Relaxed structures from a DFT study of interstitial Mo in GaAl7N8 (Cm)

They can include metastable forms and reference structures, such as a clean host or a free molecule. Learned potentials proposed many of the starting structures, and made any amorphous part.

A periodic cell (Al28Ga4MoN32, charge +5, atomic moments summing to 0.9 μB), relaxed in r2SCAN:
65
Lattice="-5.0094 -6.2314 -5.3961 5.0094 -6.2314 5.3961 -5.0098 -6.2314 5.3975" pbc="T T T"
Al -5.096 -7.736 -2.71
N -4.512 -9.281 -1.798
Al -2.664 -9.259 -1.77
N -4.507 -6.211 -1.785
Al -2.62 -6.19 -1.767
N -1.915 -9.425 -0.063
N -1.874 -2.993 -0.059
Ga -0.068 -12.431 0.018
N -7.024 -9.343 0.007
Ga -5.09 -9.328 0.043
N -6.884 -12.444 0.146
Al -0.026 -9.369 0.061
N -2.084 -6.216 0.119
Al -4.985 -12.442 0.177
Al -2.456 -7.954 0.83
Al -1.685 -4.534 0.807
Al -2.551 -10.918 0.919
N 0.569 -10.876 0.928
N 0.524 -7.83 0.925
N 0.343 -4.597 0.883
N 0.587 -1.513 0.932
Al -7.561 -10.894 0.962
N -4.428 -10.868 0.964
N -4.385 -7.626 0.972
Al -3.41 -6.023 1.826
N -1.967 -14.018 2.694
Al -5.094 -13.941 2.703
Al -5.083 -10.862 2.727
N -1.96 -10.873 2.697
Al -0.072 -10.904 2.707
Al -0.031 -7.86 2.684
Al -5.191 -7.832 2.694
N -1.98 -7.73 2.655
N -1.989 -4.735 2.655
N -6.977 -14.004 2.764
N -6.973 -10.894 2.756
Al 0.062 -4.616 2.757
N -4.536 -6.165 3.438
Al -2.574 -12.446 3.55
Al -2.509 -15.564 3.588
N -4.446 -15.522 3.628
N -4.467 -12.428 3.558
N 0.541 -9.362 3.593
Al 2.43 -9.351 3.605
N -4.459 -9.287 3.557
Al -2.579 -9.324 3.575
Al 2.309 -6.313 3.639
N 0.348 -6.245 3.654
Al -1.813 -6.25 3.762
Ga -5.038 -12.553 5.347
Al -0.209 -12.48 5.309
Al -4.976 -9.161 5.313
N -2.072 -12.46 5.38
N -2.062 -9.325 5.404
Ga -0.092 -9.321 5.398
N 2.971 -6.226 5.373
Al -2.701 -10.895 6.186
Al -2.604 -14.026 6.284
Al 2.454 -7.788 6.311
N 0.375 -10.996 6.42
Al -2.55 -7.757 6.352
N 0.569 -7.795 6.36
N -2.047 -14.008 8.08
N -2.263 -10.911 8.071
Mo -0.343 -10.748 8.197

A periodic cell (Al28Ga4MoN32, charge +4, atomic moments summing to 1.7 μB), relaxed in r2SCAN:
65
Lattice="-5.0094 -6.2314 -5.3961 5.0094 -6.2314 5.3961 -5.0098 -6.2314 5.3975" pbc="T T T"
Al -4.832 -7.591 -2.63
N -4.374 -9.256 -1.856
Al -2.409 -9.3 -1.768
Al -2.445 -6.222 -1.813
Al -2.442 -3.17 -1.816
N -4.339 -6.14 -1.748
N -6.966 -9.385 0.025
Ga -5.04 -9.368 0.039
N -1.884 -9.378 0.005
Al 0.007 -9.387 0.038
Al -5.008 -6.262 0.002
N -1.93 -6.281 -0.022
N -1.816 -3.157 0.095
N -4.377 -10.982 0.848
Al -2.612 -4.817 0.844
N 0.639 -4.625 0.791
Al -7.5 -10.947 0.928
Al -2.482 -10.926 0.884
N 0.638 -10.917 0.93
N -4.368 -7.778 0.865
Al -2.483 -7.833 0.887
N 0.638 -7.838 0.926
N 0.567 -1.703 0.948
Al -0.985 -3.166 1.804
Al -4.959 -10.962 2.634
Al -4.947 -7.805 2.629
N -1.828 -4.62 2.646
N -1.815 -14.15 2.653
Al -5.023 -14.053 2.703
N -6.919 -14.024 2.677
N -1.861 -10.961 2.674
N -6.843 -10.933 2.702
Al 0.029 -10.899 2.695
Al 0.007 -7.903 2.683
N -1.866 -7.801 2.673
Mo 0.574 -4.83 2.758
N -4.327 -9.38 3.432
N -4.344 -12.512 3.527
Al -2.44 -9.38 3.517
N -4.37 -6.255 3.545
N -4.483 -15.621 3.609
Al -2.46 -12.5 3.575
N 0.681 -9.392 3.578
Al 2.625 -6.388 3.646
Al -2.451 -6.255 3.574
Al -2.624 -15.623 3.717
N 0.688 -6.489 3.722
Al -4.823 -9.341 5.136
Ga -5.016 -12.549 5.339
N -1.957 -9.364 5.345
N -1.887 -12.527 5.369
Ga -0.004 -9.373 5.375
Ga -4.976 -6.25 5.397
N -1.925 -6.263 5.384
N 3.11 -6.256 5.409
Al -0.044 -6.298 5.455
Al -2.418 -10.943 6.184
Al 2.418 -7.728 6.249
Al -2.484 -14.055 6.32
N 0.548 -10.966 6.338
Al -2.486 -7.829 6.279
N 0.589 -7.811 6.339
N -1.823 -14.09 8.099
N -2.084 -10.964 8.091
Al -0.04 -10.947 8.112

A periodic cell (Al28Ga4MoN32, charge +3, atomic moments summing to 2.6 μB), relaxed in r2SCAN:
65
Lattice="-5.0094 -6.2314 -5.3961 5.0094 -6.2314 5.3961 -5.0098 -6.2314 5.3975" pbc="T T T"
Al -5.027 -7.788 -2.707
N -4.365 -9.398 -1.886
Al -2.32 -9.124 -1.922
N -4.408 -6.249 -1.817
Al -2.515 -6.175 -1.827
Al -2.488 -3.101 -1.825
Mo -3.339 -11.101 -1.039
N -1.924 -12.428 -0.004
N -1.938 -9.406 -0.048
N -7.011 -9.342 -0.041
Ga -5.109 -9.287 -0.012
N -1.958 -6.233 -0.038
N -1.911 -3.097 -0.033
Ga -9.918 -12.453 0.107
N -4.368 -7.769 0.842
Al -2.547 -4.659 0.817
N -4.374 -10.97 0.86
Al -7.548 -10.874 0.906
N 0.581 -10.835 0.943
Al -2.498 -7.786 0.857
N 0.58 -7.81 0.916
N 0.579 -4.645 0.891
N 0.587 -1.619 0.92
Al -2.348 -10.884 1.139
N -6.856 -13.88 2.617
Al -4.885 -7.94 2.593
Al -0.213 -4.669 2.554
N -2.069 -4.647 2.647
Al -4.964 -13.957 2.666
N -1.908 -14.014 2.679
N -6.903 -10.884 2.669
Al -5.011 -10.926 2.691
N -1.971 -7.802 2.675
Al -0.04 -7.778 2.684
N -1.83 -10.898 2.838
Al 0.054 -10.884 2.754
N -4.357 -12.444 3.54
N 0.632 -9.3 3.547
N -4.584 -6.251 3.523
Al -2.55 -6.233 3.55
N -4.461 -15.527 3.586
Al -2.561 -15.54 3.564
Al -2.478 -12.479 3.636
N -4.379 -9.401 3.58
Al -2.5 -9.343 3.642
N 0.299 -6.178 3.595
Al -5.002 -15.561 5.391
Ga -5.022 -12.463 5.358
N -1.912 -12.47 5.426
Al -0.013 -12.46 5.371
Al -5.026 -9.359 5.36
N -1.97 -9.34 5.43
Ga -0.024 -9.333 5.364
Al -0.205 -6.324 5.426
N -2.064 -6.218 5.375
Al -2.537 -14.012 6.292
Al -2.541 -10.918 6.288
N 0.589 -10.926 6.255
Al -2.551 -7.787 6.278
N 0.599 -7.751 6.286
Al 2.485 -7.798 6.272
N -1.784 -14.12 8.009
Al 0.09 -10.805 8.018
N -1.87 -10.87 8.103
Al -1.576 -12.59 8.902

A periodic cell (Al28Ga4MoN32, charge +2, atomic moments summing to 1.7 μB), relaxed in r2SCAN:
65
Lattice="-5.0094 -6.2314 -5.3961 5.0094 -6.2314 5.3961 -5.0098 -6.2314 5.3975" pbc="T T T"
Al -5.205 -7.814 -2.832
Al -2.42 -6.062 -1.962
N -4.707 -9.349 -1.852
N -4.43 -6.281 -1.876
Mo -3.338 -8.041 -1.037
N -2.017 -6.336 -0.063
Ga -5.214 -9.479 0.037
N -7.128 -9.365 -0.032
Ga -0.029 -6.265 -0.017
N -1.921 -3.16 -0.032
N -1.853 -9.373 0.054
Al 0.071 -9.374 0.081
Al -2.523 -4.718 0.845
N -4.416 -10.975 0.9
Al -7.57 -10.94 0.873
Al -2.526 -10.944 0.889
N 0.581 -10.936 0.915
N -4.407 -7.832 0.918
N 0.582 -7.82 0.938
N 0.572 -4.684 0.91
N 0.57 -1.626 0.882
Al -2.412 -7.846 1.134
Al -4.95 -13.96 2.617
N -2.061 -14.036 2.641
N -6.872 -10.812 2.615
N -6.871 -13.984 2.656
Al -4.983 -10.892 2.677
N -1.926 -10.929 2.689
Al -0.036 -10.932 2.68
Al -5.034 -7.845 2.702
Al 0.032 -7.81 2.738
N -1.988 -4.721 2.66
Al -0.062 -4.705 2.676
N -1.852 -7.828 2.83
Al -6.678 -15.717 3.516
Al -2.571 -15.615 3.536
N 0.616 -9.396 3.54
N -4.369 -6.314 3.547
N -4.613 -15.627 3.556
N -4.425 -12.456 3.55
Al -2.539 -12.47 3.576
N -4.415 -9.373 3.591
Al -2.524 -9.399 3.63
Al 2.501 -9.332 3.572
Al -2.497 -6.261 3.629
Al 2.477 -6.25 3.569
N 0.58 -6.229 3.581
N -1.937 -12.501 5.361
Al -0.055 -12.489 5.367
Al -5.028 -9.391 5.374
N -1.984 -9.39 5.418
Ga -0.04 -9.391 5.365
Al -0.024 -6.257 5.367
N 3.029 -6.253 5.361
Ga 4.97 -6.271 5.359
N -1.927 -6.248 5.41
N 0.617 -10.99 6.235
N 0.581 -7.792 6.247
Al 2.454 -7.824 6.218
Al -2.542 -14.018 6.299
Al -2.539 -10.952 6.285
Al -2.548 -7.819 6.279
Al 0.089 -11.075 7.994
N -1.813 -11.037 8.016
N -1.917 -14.029 8.075

A periodic cell (Al28Ga4MoN32, charge +1, atomic moments summing to 0.8 μB), relaxed in r2SCAN:
65
Lattice="-5.0094 -6.2314 -5.3961 5.0094 -6.2314 5.3961 -5.0098 -6.2314 5.3975" pbc="T T T"
Al -5.002 -7.728 -2.67
N -4.442 -6.2 -1.769
Al -2.539 -6.2 -1.807
Al -2.429 -9.277 -1.749
N -4.312 -9.179 -1.717
Al -2.43 -3.122 -1.748
Al -5.015 -12.431 0.034
N -1.968 -12.431 0.034
Ga -0.019 -12.431 0.05
N -6.976 -9.308 0.037
N -1.888 -9.327 0.044
Al 0.004 -9.334 0.048
N -2.104 -6.2 -0.031
N -1.888 -3.073 0.044
Al 0.003 -3.067 0.048
N -6.911 -12.431 0.059
Ga -5.037 -9.293 0.067
Al -7.513 -10.873 0.938
N -4.39 -10.894 0.919
Al -2.499 -10.87 0.933
Al -2.569 -7.815 0.905
Al -2.568 -4.586 0.906
N 0.619 -10.853 0.957
N 0.634 -7.853 0.998
N -4.437 -7.726 0.993
N 0.633 -4.548 0.998
N 0.619 -1.547 0.957
Mo -0.823 -6.202 1.764
N -6.885 -13.973 2.717
Al -5.003 -14.013 2.676
N -1.88 -14.003 2.722
N -6.886 -10.889 2.717
N -1.88 -10.86 2.722
Al 0.007 -10.904 2.727
Al -5.004 -10.85 2.677
Al -5.017 -7.758 2.766
N -1.896 -7.824 2.781
N -1.895 -4.576 2.78
Al 0.127 -7.979 2.859
Al 0.128 -4.421 2.858
N -4.297 -12.431 3.418
N -4.427 -15.531 3.638
Al -2.527 -15.519 3.638
Al -2.4 -12.431 3.585
N -4.427 -9.332 3.638
Al -2.527 -9.345 3.64
N -4.401 -6.2 3.613
N 0.573 -6.201 3.617
Al 2.498 -6.199 3.635
N 0.697 -9.452 3.679
Al -2.533 -6.2 3.701
Ga -4.786 -12.434 5.151
N -1.929 -12.431 5.43
Al 0.013 -12.432 5.44
N -1.966 -9.323 5.435
Ga -0.027 -9.34 5.464
Al -2.504 -7.758 6.334
Al 2.511 -7.76 6.329
N 0.619 -7.737 6.314
Al -2.485 -13.994 6.358
Al -2.486 -10.869 6.359
N 0.573 -10.908 6.389
N -1.91 -13.992 8.157
N -1.91 -10.87 8.157
Al -0.008 -10.874 8.161

A periodic cell (Al28Ga4MoN32, charge +1, atomic moments summing to 0.8 μB), relaxed in r2SCAN:
65
Lattice="-5.0094 -6.2314 -5.3961 5.0094 -6.2314 5.3961 -5.0098 -6.2314 5.3975" pbc="T T T"
Al -4.927 -7.838 -2.729
Al -7.5 -9.393 -1.818
N -4.343 -9.361 -1.825
Al -2.464 -9.339 -1.764
N -4.419 -6.245 -1.834
Al -2.5 -6.239 -1.849
Al -2.475 -3.127 -1.844
N -1.946 -6.221 -0.052
N -6.949 -9.356 -0.022
Ga -5.001 -9.34 -0.013
N -1.879 -9.337 0.018
Ga -0.024 -6.299 -0.002
Al -4.988 -6.231 -0.03
N -1.9 -3.14 -0.047
Al -0.02 -3.067 0.008
Al -7.507 -10.918 0.87
N -4.381 -10.94 0.869
Al -2.499 -10.908 0.878
N 0.622 -10.881 0.898
Al -2.496 -7.767 0.853
N 0.646 -7.838 0.895
N -4.384 -7.742 0.891
Al -2.482 -4.677 0.884
N 0.645 -1.575 0.892
N 0.643 -4.608 1.023
N -1.806 -14.17 2.604
Al -5.036 -10.921 2.602
N -1.81 -7.674 2.607
Al -5.011 -14.079 2.652
N -6.907 -14.041 2.679
N -6.911 -10.919 2.661
N -1.902 -10.911 2.679
Al 0.018 -10.913 2.668
Al -5.011 -7.754 2.661
Al 0.078 -7.763 2.669
N -1.882 -4.68 2.68
Al 0.011 -4.677 2.737
Al -2.346 -12.69 3.437
N -4.357 -12.562 3.425
Al -2.393 -9.139 3.443
N 0.626 -9.354 3.52
N -4.412 -9.27 3.512
N -4.382 -15.59 3.586
Al 2.519 -6.258 3.626
N -4.348 -6.242 3.551
Al -2.464 -6.205 3.584
N 0.63 -6.235 3.6
Mo -3.355 -10.927 4.479
Al -4.985 -15.589 5.381
N -1.897 -12.476 5.381
N -1.958 -9.354 5.377
Ga 0.019 -9.371 5.357
Al 0.023 -6.251 5.384
N 3.069 -6.255 5.41
Ga -5 -6.235 5.377
N -1.88 -6.239 5.378
Al 2.51 -7.836 6.249
Al -2.486 -14.033 6.279
N 0.619 -10.947 6.305
Al -2.49 -7.783 6.278
N 0.621 -7.798 6.278
Al -2.37 -10.903 6.541
N -1.897 -14.011 8.076
Al 0.08 -10.918 8.116
N -1.804 -10.919 8.237

A periodic cell (Al28Ga4MoN32), relaxed in r2SCAN:
65
Lattice="-5.0094 -6.2314 -5.3961 5.0094 -6.2314 5.3961 -5.0098 -6.2314 5.3975" pbc="T T T"
Al -4.939 -7.574 -2.56
N -4.434 -9.348 -1.827
Al -2.527 -9.348 -1.783
Al -2.478 -6.181 -1.786
N -4.36 -6.095 -1.729
N -1.879 -3.116 -0.199
N -1.985 -12.475 0.016
Ga -0.053 -12.465 0.006
N -7.013 -9.348 -0.01
Ga -5.071 -9.348 0.002
N -1.938 -9.348 0.008
Al -0.03 -9.348 0.008
N -1.985 -6.222 0.016
Ga -0.053 -6.231 0.006
N -4.421 -10.955 0.883
Al -7.541 -10.923 0.87
Al -2.528 -10.912 0.901
N 0.586 -10.875 0.913
Al -2.528 -7.785 0.901
N 0.586 -7.821 0.913
N -4.421 -7.742 0.884
Al -2.559 -4.654 0.924
N 0.568 -4.648 0.925
N 0.569 -1.585 0.924
Mo -0.913 -3.117 1.799
N -6.916 -10.906 2.644
Al -5.032 -10.919 2.643
Al -5.032 -7.777 2.643
N -6.952 -14.013 2.728
Al -5.04 -14.02 2.724
N -1.908 -10.89 2.69
Al -0.021 -10.874 2.687
N -1.908 -7.806 2.69
Al -0.021 -7.823 2.687
N -1.876 -13.864 2.814
Al 0.07 -4.891 2.836
N -1.875 -4.833 2.814
N -4.359 -9.348 3.438
N 0.592 -9.348 3.546
Al 2.488 -9.348 3.514
N -4.466 -15.58 3.611
Al -2.573 -15.579 3.577
N -4.434 -12.443 3.562
Al -2.537 -12.401 3.626
Al -2.48 -9.348 3.558
N -4.434 -6.254 3.562
Al -2.537 -6.295 3.626
Al 2.531 -6.284 3.61
N 0.649 -6.37 3.668
Al -4.937 -9.348 5.142
N -1.936 -12.421 5.419
Al -0.029 -12.423 5.426
N -2 -9.348 5.393
Ga -0.023 -9.348 5.393
N -1.937 -6.276 5.419
Al -0.029 -6.274 5.426
Al -2.532 -14.004 6.266
Al -2.538 -10.896 6.328
N 0.571 -10.918 6.349
Al -2.538 -7.801 6.328
N 0.571 -7.779 6.349
Al 2.45 -7.811 6.319
N -1.906 -14.021 8.04
N -1.942 -10.915 8.124
Al -0.031 -10.908 8.12

A periodic cell (Al28Ga4MoN32), relaxed in r2SCAN:
65
Lattice="-5.0094 -6.2314 -5.3961 5.0094 -6.2314 5.3961 -5.0098 -6.2314 5.3975" pbc="T T T"
Al -5.022 -7.791 -2.689
N -4.391 -9.352 -1.849
Al -2.496 -9.361 -1.831
N -4.426 -6.227 -1.809
Al -2.524 -6.22 -1.837
N -1.957 -6.237 -0.05
N -1.975 -12.454 0.019
Ga -0.012 -12.466 0.014
N -6.958 -9.343 -0.014
Ga -5.021 -9.32 -0.019
N -1.888 -9.344 -0.048
Al -5.012 -6.274 -0.015
N -1.93 -3.119 0.023
Al 0.003 -3.119 0.024
N -6.872 -12.325 0.099
Al -4.909 -12.253 0.146
Al -2.516 -7.799 0.838
N 0.691 -7.818 0.751
Al -7.534 -10.861 0.931
Al -2.446 -10.855 0.923
N 0.589 -10.858 0.911
N -4.407 -7.763 0.911
Al -2.441 -4.715 0.924
N 0.568 -4.674 0.937
N 0.584 -1.586 0.934
N -4.317 -10.792 0.995
Al 0.089 -7.801 2.438
N -1.859 -7.793 2.526
N -6.928 -14.018 2.703
Al -5.036 -14.006 2.707
N -1.909 -14.025 2.711
N -6.915 -10.876 2.717
Al -5.017 -10.867 2.73
N -1.9 -10.897 2.717
Al -0.019 -10.901 2.692
Al -5.009 -7.792 2.699
N -1.909 -4.679 2.72
Al -0.028 -4.681 2.716
N -4.39 -12.44 3.534
N 0.62 -9.347 3.493
N -4.426 -15.594 3.554
Al -2.521 -15.586 3.587
Al -2.494 -12.454 3.594
N -4.441 -9.327 3.624
Al -2.55 -9.346 3.617
Al 2.508 -9.334 3.606
N -4.398 -6.256 3.584
Al 2.482 -6.25 3.616
Al -2.519 -6.248 3.611
N 0.572 -6.234 3.6
Mo -0.862 -7.817 4.517
Al -5.007 -15.592 5.34
Ga -5.03 -12.45 5.342
N -1.891 -12.476 5.39
N -2.019 -9.492 5.494
Ga 0.096 -9.591 5.551
Al -2.45 -14.021 6.267
Al -2.546 -10.979 6.338
Al -2.544 -7.8 6.302
Al 2.495 -7.784 6.32
N 0.683 -11.082 6.396
N 0.608 -7.705 6.358
N -1.91 -14.015 8.092
N -1.911 -10.951 8.119
Al -0.015 -10.95 8.137

A periodic cell (Al28Ga4MoN32, charge +4, atomic moments summing to 1.8 μB), relaxed in r2SCAN:
65
Lattice="-5.0094 -6.2314 -5.3961 5.0094 -6.2314 5.3961 -5.0098 -6.2314 5.3975" pbc="T T T"
Al -5.1 -7.736 -2.711
N -4.53 -9.27 -1.792
Al -2.679 -9.269 -1.775
N -4.505 -6.211 -1.794
Al -2.616 -6.196 -1.769
N -1.918 -9.427 -0.063
N -1.875 -2.988 -0.063
Ga -0.04 -12.431 -0.017
N -7.024 -9.339 0.014
Ga -5.093 -9.323 0.045
Al -0.018 -9.359 0.05
N -2.073 -6.227 0.111
Al -4.996 -12.45 0.166
N -6.89 -12.445 0.156
Al -2.457 -7.956 0.83
Al -1.71 -4.533 0.811
Al -2.545 -10.921 0.914
N 0.567 -10.875 0.925
N 0.528 -7.821 0.939
N 0.326 -4.595 0.874
N 0.588 -1.517 0.93
Al -7.566 -10.89 0.961
N -4.427 -10.876 0.958
N -4.384 -7.636 0.965
Al -3.421 -6.008 1.826
Al -5.082 -13.955 2.712
N -1.97 -14.015 2.691
Al -5.082 -10.865 2.723
N -1.958 -10.877 2.696
Al -0.069 -10.902 2.701
Al -0.038 -7.852 2.694
Al -5.171 -7.825 2.703
N -1.975 -7.742 2.654
N -1.978 -4.726 2.661
N -6.977 -14.008 2.764
N -6.974 -10.89 2.755
Al 0.083 -4.62 2.756
N -4.455 -6.216 3.446
Al -2.539 -15.56 3.593
N -4.466 -12.422 3.556
Al -2.576 -12.447 3.555
N 0.544 -9.362 3.59
N -4.455 -9.3 3.558
Al -2.573 -9.328 3.579
Al 2.432 -9.34 3.602
Al 2.311 -6.284 3.63
N -4.451 -15.473 3.659
N 0.333 -6.252 3.661
Al -1.875 -6.248 3.766
Ga -5.039 -12.55 5.348
Al -0.201 -12.468 5.31
Al -4.98 -9.168 5.314
N -2.072 -12.453 5.382
Ga -0.069 -9.35 5.413
N -2.051 -9.33 5.405
N 2.986 -6.223 5.367
Al -2.702 -10.889 6.214
Al -2.602 -14.018 6.29
Al 2.457 -7.78 6.306
N 0.428 -11.015 6.377
Al -2.548 -7.765 6.357
N 0.571 -7.794 6.356
N -2.034 -13.998 8.084
N -2.368 -10.903 8.077
Mo -0.355 -10.763 8.2

A periodic cell (Al28Ga4MoN32, charge +6), relaxed in r2SCAN:
65
Lattice="-5.0094 -6.2314 -5.3961 5.0094 -6.2314 5.3961 -5.0098 -6.2314 5.3975" pbc="T T T"
Al -5.094 -7.741 -2.702
N -4.493 -9.287 -1.798
Al -2.643 -9.247 -1.767
N -4.512 -6.208 -1.785
Al -2.625 -6.183 -1.769
N -1.916 -9.444 -0.064
N -1.878 -2.987 -0.061
N -7.031 -9.34 0.001
Ga -5.095 -9.337 0.035
Ga -0.105 -12.426 0.086
Al -0.036 -9.385 0.056
N -2.091 -6.215 0.127
N -6.874 -12.439 0.154
Al -4.975 -12.433 0.192
Al -2.441 -7.978 0.808
Al -1.685 -4.526 0.8
Al -2.562 -10.914 0.932
N 0.57 -10.875 0.933
N 0.511 -7.835 0.907
N 0.351 -4.592 0.888
N 0.58 -1.508 0.934
Al -7.56 -10.892 0.967
N -4.433 -10.858 0.974
N -4.376 -7.614 0.983
Al -3.309 -6.096 1.818
N -2.002 -7.694 2.647
N -1.972 -14.027 2.704
Al -5.111 -13.939 2.7
Al -5.091 -10.865 2.736
N -1.965 -10.865 2.705
Al -0.079 -10.898 2.713
Al -5.213 -7.865 2.678
Al -0.026 -7.851 2.666
N -1.996 -4.741 2.656
N -6.986 -13.991 2.766
N -6.979 -10.886 2.761
Al 0.047 -4.603 2.753
N -4.582 -6.159 3.432
N -4.498 -15.566 3.598
Al -2.522 -15.567 3.59
N -4.468 -12.435 3.558
Al -2.576 -12.444 3.554
N 0.53 -9.352 3.591
N -4.465 -9.287 3.561
Al -2.59 -9.313 3.572
Al 2.422 -9.348 3.607
Al 2.316 -6.313 3.649
N 0.353 -6.233 3.649
Al -1.755 -6.241 3.78
Ga -5.037 -12.546 5.343
Al -0.213 -12.503 5.297
Al -4.981 -9.153 5.313
N -2.069 -12.452 5.389
N -2.065 -9.312 5.405
Ga -0.118 -9.267 5.37
N 2.957 -6.225 5.386
Al -2.699 -10.884 6.179
Al -2.615 -14.023 6.278
Al 2.451 -7.794 6.321
N 0.391 -11 6.431
N 0.569 -7.796 6.365
Al -2.558 -7.741 6.358
N -2.061 -14.003 8.075
N -2.161 -10.897 8.078
Mo -0.263 -10.833 8.134

A periodic cell (Al56Ga8MoN64, charge +4, atomic moments summing to 1.7 μB), relaxed in r2SCAN:
129
Lattice="-10.0192 -6.2314 0.0014 10.0192 -6.2314 -0.0014 -0.0004 -6.2314 10.7936" pbc="T T T"
N 3.085 -9.366 -0.001
N -1.948 -6.355 0.003
N 3.057 -6.223 0.003
N 3.025 -3.101 0.003
Al -2.354 -8.032 0.816
Mo -1.924 -4.565 0.846
Al -2.517 -10.947 0.902
N 0.623 -10.887 0.929
Al 2.494 -10.908 0.901
N 0.61 -7.863 0.923
Al -7.522 -7.76 0.91
Al 2.528 -7.809 0.909
N 5.603 -7.758 0.923
Al 7.48 -7.709 0.917
Al 2.478 -4.67 0.899
N 5.603 -4.692 0.922
N 0.41 -4.619 0.909
N 0.629 -1.548 0.936
N -4.331 -7.686 0.954
N -4.317 -4.767 0.953
Al -3.516 -6.217 1.771
Al -0.005 -14.004 2.705
N -1.913 -10.889 2.686
Al -0.01 -10.903 2.697
N 3.084 -10.899 2.7
N -6.933 -7.779 2.703
Al 0.021 -7.792 2.7
N 3.098 -7.788 2.7
Al 4.992 -7.765 2.707
N 8.11 -7.803 2.686
N -1.961 -7.722 2.651
N 3.05 -4.674 2.688
Al 4.975 -4.693 2.698
Al 4.916 -10.787 2.759
Al -5.105 -7.886 2.765
N -1.871 -4.715 2.817
Al 0.093 -4.67 2.801
N -4.303 -6.222 3.467
Al -2.499 -12.452 3.602
N 0.577 -12.453 3.595
Al 2.463 -12.453 3.597
N -4.434 -9.372 3.601
Al -2.537 -9.37 3.602
Al -7.517 -9.342 3.619
N 0.591 -9.34 3.554
Al 2.485 -9.331 3.608
N 5.601 -9.316 3.61
Al 7.482 -9.295 3.642
N 0.583 -6.253 3.62
Al 2.505 -6.246 3.608
N 5.624 -6.224 3.553
N 0.619 -3.091 3.572
Al -2.336 -6.27 3.831
Ga 0.007 -15.563 5.419
Ga -5.011 -12.458 5.397
N -1.905 -12.461 5.393
Al -0.001 -12.458 5.395
N 3.078 -12.459 5.369
Ga 5.003 -12.454 5.434
Al -5.008 -9.356 5.413
N -6.903 -9.341 5.395
N -1.957 -9.334 5.382
Ga 0.002 -9.347 5.4
N 3.109 -9.348 5.388
Al 5.004 -9.331 5.413
N 8.073 -9.347 5.403
N 3.056 -6.227 5.394
N -1.836 -6.236 5.527
Al 0.074 -6.235 5.458
Al -2.495 -14.011 6.299
N 0.628 -13.974 6.31
Al 2.517 -14.021 6.295
Al -7.495 -10.893 6.304
N -4.38 -10.87 6.314
Al -2.493 -10.909 6.291
N 0.62 -10.938 6.307
Al 2.511 -10.897 6.291
N 5.643 -10.869 6.302
Al 7.534 -10.886 6.336
N -4.381 -7.814 6.302
Al -2.492 -7.805 6.334
N 0.642 -7.773 6.323
Al 2.527 -7.795 6.3
N 5.635 -7.817 6.31
N 0.636 -4.687 6.324
N -1.882 -14.028 8.096
Al 0.023 -14.031 8.076
N 3.126 -14.024 8.087
Al 5.013 -14.015 8.091
Al -10.005 -10.902 8.094
N -6.896 -10.904 8.094
Al -5.012 -10.897 8.068
N -1.885 -10.908 8.113
Al 0.021 -10.9 8.076
N 3.13 -10.899 8.082
Al 5.021 -10.905 8.09
N 8.133 -10.914 8.097
N -1.885 -7.777 8.092
Al 0.014 -7.779 8.079
N 3.129 -7.783 8.093
Al 5.012 -7.794 8.067
Al -2.524 -12.481 8.923
N 0.64 -12.462 8.927
Al -2.507 -9.32 8.908
Al -2.48 -15.602 8.951
N 0.622 -15.577 8.981
Al 2.522 -15.581 8.973
Al -7.52 -12.458 8.961
N -4.404 -12.461 8.953
Al 2.544 -12.461 8.962
N 5.599 -12.461 8.994
Al 7.508 -12.46 8.983
N -4.379 -9.354 8.954
N 0.633 -9.34 8.953
Al 2.526 -9.341 8.951
N 5.639 -9.333 8.964
N 0.617 -6.231 8.953
Al -5.098 -12.451 10.646
N -1.848 -15.707 10.729
Ga 0.11 -12.558 10.729
Al 0.12 -9.214 10.71
N -1.834 -9.149 10.683
Ga -0.012 -18.674 10.78
Al 0.059 -15.637 10.759
N -6.928 -12.458 10.78
Al 4.985 -12.456 10.78
N 8.059 -12.457 10.781
Ga 4.979 -9.378 10.764
Ga -4.991 -9.336 10.775
